Relaxed surfaces of CaAl2P2 (P63/mmc)

Miller indices refer to the conventional cell with roughly a = 3.9 Å, c = 16.8 Å. A slab's termination, or an adsorbate's site, needn't be the most stable one. Unless it was free, the lattice is the bulk crystal's, which may come from another functional.

A (10-10) slab (12 Al, 6 Ca and 12 P atoms), relaxed in RPBE:
30
Lattice="3.8777 0 0 0 16.9936 0 0 0 26.2141" pbc="T T F"
Al 1.939 2.982 8.263
Al 1.939 5.515 8.263
P 0 1.662 8.481
P 0 6.834 8.481
Ca 1.939 8.713 9.824
Ca 1.939 16.777 9.824
Al 0 2.898 10.743
Al 0 5.598 10.743
P 0 10.437 10.925
P 0 15.053 10.925
P 1.939 1.972 11.885
P 1.939 6.525 11.885
Al 1.939 11.415 11.996
Al 1.939 14.076 11.996
Ca 0 0 13.107
Ca 0 8.497 13.107
Al 1.939 2.918 14.218
Al 1.939 5.579 14.218
P 1.939 10.469 14.329
P 1.939 15.021 14.329
P 0 1.941 15.289
P 0 6.556 15.289
Al 0 11.395 15.471
Al 0 14.095 15.471
Ca 1.939 0.216 16.39
Ca 1.939 8.28 16.39
P 0 10.159 17.733
P 0 15.331 17.733
Al 1.939 11.479 17.951
Al 1.939 14.011 17.951

A (10-10) slab with N added as an adsorbate (24 Al, 12 Ca, 1 N and 24 P atoms), relaxed in RPBE with the first 40 atoms held:
61
Lattice="7.7555 0 0 0 16.9936 0 0 0 26.2141" pbc="T T F"
Al 1.939 2.982 7.013
Al 5.817 2.982 7.013
Al 1.939 5.515 7.013
Al 5.817 5.515 7.013
P 0 1.662 7.231
P 3.878 1.662 7.231
P 0 6.834 7.231
P 3.878 6.834 7.231
Ca 1.939 8.713 8.574
Ca 5.817 8.713 8.574
Ca 1.939 16.777 8.574
Ca 5.817 16.777 8.574
Al 0 2.898 9.493
Al 3.878 2.898 9.493
Al 0 5.598 9.493
Al 3.878 5.598 9.493
P 0 10.437 9.675
P 3.878 10.437 9.675
P 0 15.053 9.675
P 3.878 15.053 9.675
P 1.939 1.972 10.635
P 5.817 1.972 10.635
P 1.939 6.525 10.635
P 5.817 6.525 10.635
Al 1.939 11.415 10.746
Al 5.817 11.415 10.746
Al 1.939 14.076 10.746
Al 5.817 14.076 10.746
Ca 0 0 11.857
Ca 3.878 0 11.857
Ca 0 8.497 11.857
Ca 3.878 8.497 11.857
Al 1.939 2.918 12.968
Al 5.817 2.918 12.968
Al 1.939 5.579 12.968
Al 5.817 5.579 12.968
P 1.939 10.469 13.079
P 5.817 10.469 13.079
P 1.939 15.021 13.079
P 5.817 15.021 13.079
P 3.879 1.956 14.029
P 7.754 1.956 14.029
P 3.879 6.54 14.029
P 7.754 6.54 14.029
Al 3.879 11.395 14.234
Al 7.753 11.394 14.233
Al 3.88 14.097 14.235
Al 7.753 14.098 14.235
Ca 5.814 0.196 15.14
Ca 5.815 8.295 15.139
Ca 1.941 0.213 15.164
Ca 1.942 8.282 15.164
P 0.006 10.131 16.427
P 3.872 10.148 16.433
P 3.87 15.342 16.437
P 0.007 15.356 16.433
Al 1.932 11.446 16.811
Al 1.933 14.04 16.81
Al 5.824 11.294 17.214
Al 5.822 14.196 17.217
N 5.838 12.744 18.174

A (10-10) slab with N added as an adsorbate (24 Al, 12 Ca, 1 N and 24 P atoms), relaxed in RPBE with the first 40 atoms held:
61
Lattice="7.7555 0 0 0 16.9936 0 0 0 26.2141" pbc="T T F"
Al 1.939 2.982 7.013
Al 5.817 2.982 7.013
Al 1.939 5.515 7.013
Al 5.817 5.515 7.013
P 0 1.662 7.231
P 3.878 1.662 7.231
P 0 6.834 7.231
P 3.878 6.834 7.231
Ca 1.939 8.713 8.574
Ca 5.817 8.713 8.574
Ca 1.939 16.777 8.574
Ca 5.817 16.777 8.574
Al 0 2.898 9.493
Al 3.878 2.898 9.493
Al 0 5.598 9.493
Al 3.878 5.598 9.493
P 0 10.437 9.675
P 3.878 10.437 9.675
P 0 15.053 9.675
P 3.878 15.053 9.675
P 1.939 1.972 10.635
P 5.817 1.972 10.635
P 1.939 6.525 10.635
P 5.817 6.525 10.635
Al 1.939 11.415 10.746
Al 5.817 11.415 10.746
Al 1.939 14.076 10.746
Al 5.817 14.076 10.746
Ca 0 0 11.857
Ca 3.878 0 11.857
Ca 0 8.497 11.857
Ca 3.878 8.497 11.857
Al 1.939 2.918 12.968
Al 5.817 2.918 12.968
Al 1.939 5.579 12.968
Al 5.817 5.579 12.968
P 1.939 10.469 13.079
P 5.817 10.469 13.079
P 1.939 15.021 13.079
P 5.817 15.021 13.079
P 0 1.947 14.029
P 3.878 1.964 14.034
P 0 6.55 14.029
P 3.878 6.533 14.034
Al 3.878 11.413 14.202
Al 3.878 14.078 14.202
Al 0 11.128 14.35
Al 0 14.362 14.35
Ca 1.969 0.206 15.193
Ca 5.786 0.206 15.193
Ca 1.969 8.291 15.193
Ca 5.786 8.291 15.193
N 0 12.745 15.234
P 3.878 10.294 16.409
P 3.878 15.197 16.409
P 0 9.896 16.678
P 0 15.594 16.678
Al 1.774 11.484 16.781
Al 5.982 11.484 16.781
Al 1.774 14.006 16.781
Al 5.982 14.006 16.781

A (10-10) slab (24 Al, 12 Ca and 24 P atoms), relaxed in RPBE with the first 40 atoms held:
60
Lattice="7.7555 0 0 0 16.9936 0 0 0 26.2141" pbc="T T F"
Al 1.939 2.982 7.013
Al 5.817 2.982 7.013
Al 1.939 5.515 7.013
Al 5.817 5.515 7.013
P 0 1.662 7.231
P 3.878 1.662 7.231
P 0 6.834 7.231
P 3.878 6.834 7.231
Ca 1.939 8.713 8.574
Ca 5.817 8.713 8.574
Ca 1.939 16.777 8.574
Ca 5.817 16.777 8.574
Al 0 2.898 9.493
Al 3.878 2.898 9.493
Al 0 5.598 9.493
Al 3.878 5.598 9.493
P 0 10.437 9.675
P 3.878 10.437 9.675
P 0 15.053 9.675
P 3.878 15.053 9.675
P 1.939 1.972 10.635
P 5.817 1.972 10.635
P 1.939 6.525 10.635
P 5.817 6.525 10.635
Al 1.939 11.415 10.746
Al 5.817 11.415 10.746
Al 1.939 14.076 10.746
Al 5.817 14.076 10.746
Ca 0 0 11.857
Ca 3.878 0 11.857
Ca 0 8.497 11.857
Ca 3.878 8.497 11.857
Al 1.939 2.918 12.968
Al 5.817 2.918 12.968
Al 1.939 5.579 12.968
Al 5.817 5.579 12.968
P 1.939 10.469 13.079
P 5.817 10.469 13.079
P 1.939 15.021 13.079
P 5.817 15.021 13.079
P 0 1.941 14.04
P 3.878 1.94 14.04
P 0 6.556 14.039
P 3.878 6.556 14.039
Al 0 11.393 14.225
Al 3.878 11.392 14.226
Al 0 14.094 14.219
Al 3.878 14.094 14.22
Ca 1.939 0.217 15.141
Ca 5.817 0.217 15.141
Ca 1.939 8.278 15.14
Ca 5.817 8.276 15.14
P 3.877 10.153 16.488
P 7.754 10.153 16.487
P 0.001 15.329 16.481
P 3.878 15.325 16.484
Al 1.938 11.469 16.713
Al 5.816 11.469 16.713
Al 1.938 14.005 16.688
Al 5.819 14.006 16.685

A (10-10) slab (16 Al, 8 Ca and 16 P atoms), relaxed in r2SCAN:
40
Lattice="3.8334 0 0 0 16.7689 0 0 0 29.4058" pbc="T T F"
Al 1.917 2.942 8.187
Al 1.917 5.442 8.187
P 0 1.661 8.509
P 0 6.723 8.509
Ca 1.917 8.614 9.761
Ca 1.917 16.539 9.761
Al 0 2.856 10.737
Al 0 5.528 10.737
P 0 10.307 10.851
P 0 14.846 10.851
P 1.917 1.891 11.852
P 1.917 6.494 11.852
Al 1.917 11.262 11.922
Al 1.917 13.892 11.922
Ca 0 8.448 13.04
Ca 0 16.706 13.04
Al 1.917 2.889 14.078
Al 1.917 5.495 14.078
P 1.917 10.324 14.214
P 1.917 14.83 14.214
P 0 1.939 15.192
P 0 6.445 15.192
Al 0 11.274 15.328
Al 0 13.879 15.328
Ca 1.917 0.063 16.366
Ca 1.917 8.321 16.366
Al 0 2.877 17.484
Al 0 5.507 17.484
P 0 10.275 17.554
P 0 14.878 17.554
P 1.917 1.923 18.555
P 1.917 6.462 18.555
Al 1.917 11.241 18.669
Al 1.917 13.912 18.669
Ca 0 0.229 19.645
Ca 0 8.155 19.645
P 1.917 10.046 20.897
P 1.917 15.108 20.897
Al 0 11.327 21.219
Al 0 13.826 21.219

A (20-21) slab (28 Al, 14 Ca and 28 P atoms), relaxed in r2SCAN with the first 41 atoms held:
70
Lattice="3.8334 0 0 1.9167 33.7016 0 0 0 30.1618" pbc="T T F"
P 3.833 14.362 11.738
P 1.917 5.91 12.013
Al 3.833 19.136 12.211
Al 1.917 10.683 12.486
Al 3.833 21.711 12.465
Ca 1.917 33.048 12.476
Al 1.917 13.258 12.741
P 3.833 26.484 12.938
P 1.917 18.031 13.213
Ca 3.833 7.69 13.302
P 3.833 31.05 13.39
P 1.917 22.597 13.665
Al 1.917 2.121 13.862
Al 1.917 4.696 14.117
Ca 3.833 16.033 14.128
Al 1.917 27.37 14.138
Al 1.917 29.945 14.393
P 1.917 9.47 14.59
P 3.833 1.017 14.865
P 1.917 14.035 15.042
Ca 3.833 24.377 14.953
P 3.833 5.583 15.317
Al 1.917 18.809 15.514
Al 3.833 10.356 15.79
Al 1.917 21.384 15.769
Ca 3.833 32.721 15.779
Al 3.833 12.931 16.044
P 1.917 26.157 16.242
P 3.833 17.704 16.517
Ca 1.917 7.363 16.605
P 1.917 30.723 16.694
P 3.833 22.27 16.969
Al 3.833 1.794 17.166
Al 3.833 4.369 17.421
Ca 1.917 15.706 17.431
Al 3.833 27.043 17.441
Al 3.833 29.618 17.696
P 3.833 9.143 17.893
P 1.917 0.69 18.169
P 3.833 13.708 18.345
Ca 1.917 24.05 18.257
Al 1.917 4.805 8.705
P 3.833 6.291 8.681
Al 1.917 19.435 9.64
P 3.833 18.144 9.885
Al 1.917 21.914 9.877
Ca 1.917 8.206 10.018
P 3.833 23.129 10.348
Al 3.833 5.171 10.821
Al 3.833 2.605 10.883
Ca 1.917 16.122 10.856
P 3.833 9.793 11.311
P 1.917 1.339 11.485
Ca 1.917 24.899 11.739
P 1.917 5.229 18.583
Al 3.833 18.131 18.776
Ca 1.917 32.623 19.033
Al 1.917 9.964 19.131
Al 1.917 12.608 19.407
P 3.833 25.687 19.635
Ca 3.833 6.792 19.811
P 1.917 17.526 19.931
Al 1.917 26.932 20.047
P 3.833 30.655 20.068
Al 1.917 29.395 20.307
Ca 3.833 15.442 20.731
P 1.917 8.574 21.223
Al 3.833 9.797 21.695
P 1.917 13.585 21.748
Al 3.833 12.254 21.934

A (21-30) slab (36 Al, 18 Ca and 36 P atoms), relaxed in r2SCAN:
90
Lattice="10.1422 0 0 0 16.7689 0 0 0 26.7312" pbc="T T F"
P 4.401 1.691 7.849
P 4.401 6.693 7.849
Al 2.53 2.925 8.114
Al 2.53 5.46 8.114
Ca 6.431 8.543 8.372
Ca 6.431 16.611 8.372
P 8.624 10.138 8.712
P 8.624 15.016 8.712
P 0.768 1.726 9.114
P 0.768 6.659 9.114
Al 8.972 2.947 9.356
Al 8.972 5.438 9.356
Ca 2.965 8.474 9.575
Ca 2.965 16.679 9.575
Al 0.116 11.333 9.673
Al 0.116 13.821 9.673
Al 5.03 2.864 9.852
Al 5.03 5.52 9.852
P 5.063 10.29 10.018
P 5.063 14.863 10.018
P 7.206 1.853 10.379
P 7.206 6.532 10.379
Al 7.236 11.251 10.358
Al 7.236 13.902 10.358
Ca 9.4 8.428 10.835
Ca 9.4 16.725 10.835
Al 1.465 2.876 11.233
Al 1.465 5.508 11.233
P 1.465 10.272 11.3
P 1.465 14.882 11.3
P 3.635 1.9 11.649
P 3.635 6.484 11.649
Al 3.678 11.289 11.662
Al 3.678 13.865 11.662
Ca 5.788 8.448 12.124
Ca 5.788 16.705 12.124
Al 7.965 2.889 12.506
Al 7.965 5.495 12.506
P 7.969 10.313 12.568
P 7.969 14.841 12.568
P 0.014 1.921 12.909
P 0.014 6.463 12.909
Al 10.137 11.278 13.007
Al 10.137 13.875 13.007
Ca 2.173 0 13.366
Ca 2.173 8.384 13.366
Al 4.352 2.894 13.724
Al 4.352 5.491 13.724
P 4.333 10.305 13.822
P 4.333 14.848 13.822
P 6.52 1.928 14.163
P 6.52 6.456 14.163
Al 6.524 11.274 14.225
Al 6.524 13.88 14.225
Ca 8.7 0.063 14.607
Ca 8.7 8.321 14.607
Al 0.669 2.904 15.069
Al 0.669 5.48 15.069
P 0.712 10.285 15.082
P 0.712 14.869 15.082
P 2.882 1.887 15.431
P 2.882 6.497 15.431
Al 2.881 11.26 15.498
Al 2.881 13.893 15.498
Ca 5.089 0.044 15.896
Ca 5.089 8.34 15.896
Al 7.253 2.867 16.373
Al 7.253 5.518 16.373
P 7.283 10.237 16.352
P 7.283 14.916 16.352
P 9.426 1.906 16.713
P 9.426 6.478 16.713
Al 9.458 11.248 16.88
Al 9.458 13.905 16.88
Al 4.23 2.948 17.058
Al 4.23 5.436 17.058
Ca 1.381 0.089 17.156
Ca 1.381 8.295 17.156
Al 5.517 11.331 17.376
Al 5.517 13.822 17.376
P 3.579 10.11 17.617
P 3.579 15.043 17.617
P 5.865 1.753 18.019
P 5.865 6.631 18.019
Ca 8.058 0.158 18.359
Ca 8.058 8.226 18.359
Al 1.817 11.309 18.617
Al 1.817 13.844 18.617
P 10.088 10.076 18.882
P 10.088 15.077 18.882

A (10-11) slab (32 Al, 16 Ca and 32 P atoms), relaxed in r2SCAN:
80
Lattice="7.6668 0 0 1.9167 17.0943 0 0 0 28.0464" pbc="T T F"
Ca 7.667 8.741 7.674
Al 1.918 2.495 8.129
Al 5.748 2.495 8.129
P 3.833 1.18 8.246
P 7.667 1.183 8.232
Al 1.942 4.913 8.685
Al 5.724 4.912 8.686
P 1.906 9.99 9.007
P 5.761 9.99 9.008
P 7.667 6.146 9.148
Ca 3.833 16.201 9.117
Ca 7.667 16.202 9.116
P 3.833 6.133 9.233
P 1.916 14.34 9.883
P 5.751 14.339 9.882
Al 3.833 10.645 10.176
Al 7.667 10.652 10.255
Al 7.667 1.946 10.63
Al 3.834 1.943 10.657
Ca 1.941 7.804 10.775
Ca 5.726 7.804 10.775
Al 3.833 13.213 10.756
Al 7.667 13.233 10.77
Al 3.833 4.551 11.171
Al 7.667 4.566 11.173
P 1.91 0.784 11.565
P 5.756 0.783 11.564
P 3.833 9.323 12.311
P 7.667 9.298 12.347
Ca 1.918 15.751 12.378
Ca 5.749 15.753 12.371
P 1.911 5.308 12.462
P 5.755 5.309 12.462
P 3.834 13.686 13.176
P 7.666 13.689 13.188
Al 1.92 10.005 13.612
Al 5.747 10.005 13.612
Al 1.913 1.321 13.94
Al 5.754 1.322 13.94
Ca 3.833 6.941 14.021
Ca 7.667 6.93 14.025
Al 1.92 12.55 14.106
Al 5.746 12.549 14.107
Al 1.913 3.866 14.435
Al 5.753 3.866 14.435
P 3.834 0.182 14.859
P 7.666 0.184 14.87
P 1.922 8.563 15.584
P 5.745 8.562 15.584
P 7.667 4.548 15.735
P 3.833 4.573 15.7
Ca 3.833 15.214 15.669
Ca 7.668 15.212 15.675
P 1.923 13.087 16.482
P 5.744 13.087 16.482
Al 3.833 9.305 16.873
Al 7.667 9.319 16.876
Al 3.833 0.637 17.276
Al 7.667 0.657 17.291
Ca 1.893 6.067 17.271
Ca 5.774 6.067 17.271
Al 3.834 11.925 17.416
Al 7.667 11.928 17.39
Al 3.833 3.219 17.791
Al 7.667 3.226 17.871
P 3.834 16.625 18.163
P 7.666 16.626 18.164
P 7.667 7.738 18.813
P 3.833 7.725 18.899
Ca 1.917 14.764 18.93
Ca 5.75 14.763 18.93
P 1.928 3.881 19.039
P 5.739 3.88 19.039
Al 1.891 8.958 19.361
Al 5.776 8.959 19.361
P 3.833 12.688 19.815
P 7.667 12.691 19.8
Al 1.915 11.376 19.917
Al 5.752 11.376 19.917
Ca 3.834 5.13 20.373
